Relaxed crystal structures

Ag2FeBr4 (Pmn21), relaxed in r2SCAN+U+rVV10:
{"group": "Pmn2_1", "cell": {"a": 8.07, "b": 7.268, "c": 6.855}, "sites": [["Ag", "4b", 0.2412, 0.2026, 0], ["Fe", "2a", 0, 0.6843, 0.0151], ["Br", "2a", 0, 0.3838, 0.1854], ["Br", "2a", 0, 0.6171, 0.6641], ["Br", "4b", 0.2549, 0.8445, 0.1158]]}

FeBr3 (R-3), relaxed in r2SCAN+U+rVV10:
{"group": "R-3", "cell": {"a": 6.43, "c": 18.416}, "sites": [["Fe", "6c", 0, 0, 0.3336], ["Br", "18f", 0.648, 0.0009, 0.0798]]}

FeOBr (Pmmn), relaxed in r2SCAN+U+rVV10:
{"group": "Pmmn", "origin": 2, "cell": {"a": 3.778, "b": 3.409, "c": 8.398}, "sites": [["Fe", "2b", 0.25, 0.75, 0.1057], ["O", "2a", 0.25, 0.25, 0.9586], ["Br", "2a", 0.25, 0.25, 0.3279]]}

AgFeOBr2 (C2/c), relaxed in r2SCAN+U+rVV10:
{"group": "C2/c", "cell": {"a": 11.738, "b": 12.733, "c": 6.854, "beta": 112.85}, "sites": [["Ag", "4e", 0, 0.8885, 0.25], ["Ag", "4e", 0, 0.1618, 0.25], ["Fe", "8f", 0.3974, 0.0494, 0.3218], ["Br", "8f", 0.1599, 0.0384, 0.1475], ["Br", "8f", 0.3762, 0.2374, 0.3871], ["O", "8f", 0.4154, 0.0324, 0.0608]]}

FeOBr (Pca21), relaxed in r2SCAN+U+rVV10:
{"group": "Pca2_1", "cell": {"a": 5.809, "b": 8.603, "c": 5.224}, "sites": [["Fe", "4a", 0.0917, 0.0982, 0], ["O", "4a", 0.1191, 0.0421, 0.3519], ["Br", "4a", 0.9928, 0.3433, 0.8694]]}

AgFeOBr2 (Pca21), relaxed in r2SCAN+U+rVV10:
{"group": "Pca2_1", "cell": {"a": 5.743, "b": 14.517, "c": 5.412}, "sites": [["Fe", "4a", 0.0975, 0.0557, 0], ["O", "4a", 0.1137, 0.0256, 0.3449], ["Br", "4a", 0.9887, 0.2002, 0.861], ["Ag", "4a", 0.0049, 0.4067, 0.8914], ["Br", "4a", -0.0033, 0.3949, 0.391]]}

FeOBr (P21/c), relaxed in r2SCAN+U+rVV10:
{"group": "P2_1/c", "cell": {"a": 7.895, "b": 5.63, "c": 5.95, "beta": 107.62}, "sites": [["Fe", "4e", 0.11, 0.1544, 0.4003], ["O", "4e", -0.0077, 0.1568, 0.6488], ["Br", "4e", 0.3321, 0.0639, 0.1766]]}

AgFeOBr2 (P21/c), relaxed in r2SCAN+U+rVV10:
{"group": "P2_1/c", "cell": {"a": 13.839, "b": 5.569, "c": 5.82, "beta": 99.1}, "sites": [["Fe", "4e", 0.0663, 0.1455, 0.3827], ["O", "4e", 1.0034, 0.1534, 0.6587], ["Br", "4e", 0.1859, 0.0383, 0.117], ["Ag", "4e", 0.4075, 0.0127, 0.2199], ["Br", "4e", 0.3869, -0.0125, 0.71]]}

AgFeOBr2 (Pca21), relaxed in r2SCAN+U+rVV10:
{"group": "Pca2_1", "cell": {"a": 5.88, "b": 14.71, "c": 5.494}, "sites": [["Fe", "4a", 0.0976, 0.0516, 0], ["O", "4a", 0.1217, 0.0218, 0.3411], ["Br", "4a", 0.9968, 0.1982, 0.9094], ["Ag", "4a", 0.2501, 0.4993, 0.165], ["Br", "4a", -0.0016, 0.3723, 0.416]]}

AgFeOBr2 (Pmmn), relaxed in r2SCAN+U+rVV10:
{"group": "Pmmn", "origin": 2, "cell": {"a": 3.782, "b": 3.518, "c": 15.065}, "sites": [["Fe", "2b", 0.25, 0.75, 0.0574], ["O", "2a", 0.25, 0.25, 0.9783], ["Br", "2a", 0.25, 0.25, 0.1796], ["Ag", "2a", 0.25, 0.25, 0.4492], ["Br", "2a", 0.25, 0.25, 0.6319]]}

AgFeOBr2 (P21/m), relaxed in r2SCAN+U+rVV10:
{"group": "P2_1/m", "cell": {"a": 6.84, "b": 3.817, "c": 16.803, "beta": 100.89}, "sites": [["Fe", "2e", 0.4011, 0.25, 0.0534], ["Fe", "2e", 0.8977, 0.25, 0.0519], ["O", "2e", 0.1169, 0.25, 0.9801], ["O", "2e", 0.6137, 0.25, 0.9783], ["Br", "2e", 0.2001, 0.25, 0.1655], ["Br", "2e", 0.7041, 0.25, 0.166], ["Br", "2e", 0.5163, 0.75, 0.3284], ["Br", "2e", 0.0466, 0.25, 0.3944], ["Ag", "2e", 0.7955, 0.75, 0.4529], ["Ag", "2e", 0.4604, 0.25, 0.4348]]}
